Tetragonal Mo5RuGe2 from first principles

Mo5RuGe2 was derived from V5RuGe2 (P-4m2; itself a constructed crystal) by replacing V by Mo.

r2SCAN: meta-GGA DFT (our DFT code), gave the structure
HSE06: hybrid DFT (our DFT code), relaxed for itself
PBEsol: plane-wave DFT (our DFT code), relaxed for itself
MACE-MPA-0: machine-learned potential, relaxed for itself

Computing times, on virtual CPUs of a shared AMD EPYC server
Method | k-points | One run
r2SCAN (our DFT code) | 7×7×7 | 51 s on 1 CPU
PBEsol (our DFT code) | 7×7×7 | 30 s on 1 CPU
OFR2 (VASP) | 7×7×7 | not given
r2SCAN+D3(BJ)-ATM (our DFT code) | 7×7×7 | 36 s on 1 CPU
HSE06 (our DFT code) | 6×6×6 | 76 s on 4 CPUs
MACE-MPA-0 | n/a | under 1 s on 1 CPU
One run is the wall time to compute the 8-atom cell from scratch, at fixed geometry with those k-points, plus any analysis of its bands, orbitals and charges, which differs between methods.

HSE06 tends to make a metal's bands too wide and its moments too large, so a GGA is often nearer to measurement. The density of states is a broadened average over interpolated bands, and can be 20% or more from the value at the Fermi level itself.

The crystal is tetragonal (P-4m2). Its primitive cell in fractional coordinates:
a, b, c = 4.908, 4.908, 4.927 Å; α, β, γ = 90°, 90°, 90°
Mo 0 0 0
Mo 0.2486 0.5 0.245
Mo 0.5 0.7514 0.755
Mo 0.7514 0.5 0.245
Mo 0.5 0.2486 0.755
Ge 0 0.5 0.7414
Ge 0.5 0 0.2586
Ru 0 0 0.5

Property | Method and value
Formation energy (eV/atom) | r2SCAN gives −0.079, HSE06 gives −0.103, PBEsol gives −0.122, MACE-MPA-0 gives −0.115
Volume per atom (Å³) | r2SCAN gives 14.84, HSE06 gives 14.64, PBEsol gives 14.61, MACE-MPA-0 gives 15.10
Bulk modulus (GPa) | PBEsol gives 259, MACE-MPA-0 gives 278
Density of states at E_F (states/eV per atom) | r2SCAN gives 0.66, HSE06 gives 0.49, PBEsol gives 0.68
Shear modulus (GPa) | PBEsol gives 104, MACE-MPA-0 gives 77
Debye temperature from elasticity (K) | PBEsol gives 433, MACE-MPA-0 gives 377
Highest phonon at Γ (cm⁻¹) | PBEsol gives 285, MACE-MPA-0 gives 254

It has no band gap in r2SCAN, and the states at the Fermi level are mainly Mo d. It has none in HSE06 either.

At 0 K, PBEsol finds no imaginary vibration at the zone centre.